Computed properties of Ca6SnSe2S6 (Fm-3m)

Ca6SnSe2S6 was modelled from Ca6HfS8 (Fm-3m; itself a constructed crystal) by replacing 25% of the S by Se in an ordered pattern, then replacing Hf by Sn.

Structure relaxed by HSE06 in our DFT code. Relaxed separately: r2SCAN (our DFT code), the hybrid HISS+SOC (our DFT code) and the machine-learned potential PET-OMat-S.

Computing times, on virtual CPUs of a shared AMD EPYC server
Method | k-points | One run
HSE06 (our DFT code) | 4×4×4 | 39 s on 4 CPUs
r2SCAN (our DFT code) | 4×4×4 | 41 s on 1 CPU
TPSS (VASP) | 4×4×4 | not given
mBEEF (VASP) | 4×4×4 | not given
HISS+SOC (our DFT code) | 2×2×2 | 2.2 min on 4 CPUs
PET-OMat-S | n/a | under 1 s on 1 CPU
One run is the wall time to compute the 15-atom cell from scratch, at fixed geometry with those k-points, plus any analysis of its bands, orbitals and charges, which differs between methods. Semilocal runs correct the energies, forces and stresses of HISS+SOC (our DFT code) for a coarse k-mesh, and a single run's time leaves them out.

The formation energy's elemental references include the S8 molecule. HISS is a doubly range-separated hybrid on PBE, with exact exchange only at middle range.

The crystal is cubic (Fm-3m). Its primitive cell in fractional coordinates:
a, b, c = 8.127, 8.127, 8.127 Å; α, β, γ = 60°, 60°, 60°
Se 0.25 0.25 0.25
Se 0.75 0.75 0.75
S 0.774 0.226 0.226
S 0.226 0.774 0.774
S 0.226 0.774 0.226
S 0.774 0.226 0.774
S 0.226 0.226 0.774
S 0.774 0.774 0.226
Ca 0.5 0 0
Ca 0.5 0 0.5
Ca 0 0.5 0.5
Ca 0 0.5 0
Ca 0.5 0.5 0
Ca 0 0 0.5
Sn 0 0 0

Ca has 4 S at 2.89 and 2 Se at 2.87 Å; Sn has 6 S at 2.60 Å.

Property | Method and value
Band gap (eV) | HSE06 gives 2.14, r2SCAN gives 1.49, HISS+SOC gives 2.55
Formation energy (eV/atom) | HSE06 gives −1.900, r2SCAN gives −2.023, PET-OMat-S gives −1.748
Volume per atom (Å³) | HSE06 gives 25.30, r2SCAN gives 25.24, HISS+SOC gives 25.17, PET-OMat-S gives 25.67
Bulk modulus (GPa) | HISS+SOC gives 52, PET-OMat-S gives 47
Harmonic-mean electron mass (m_e) | r2SCAN gives 0.376, HISS+SOC gives 0.378
Harmonic-mean hole mass (m_e) | r2SCAN gives 0.55, HISS+SOC gives 0.55

In HSE06 the gap is direct.

At 0 K, HSE06 finds no imaginary vibration at the zone centre.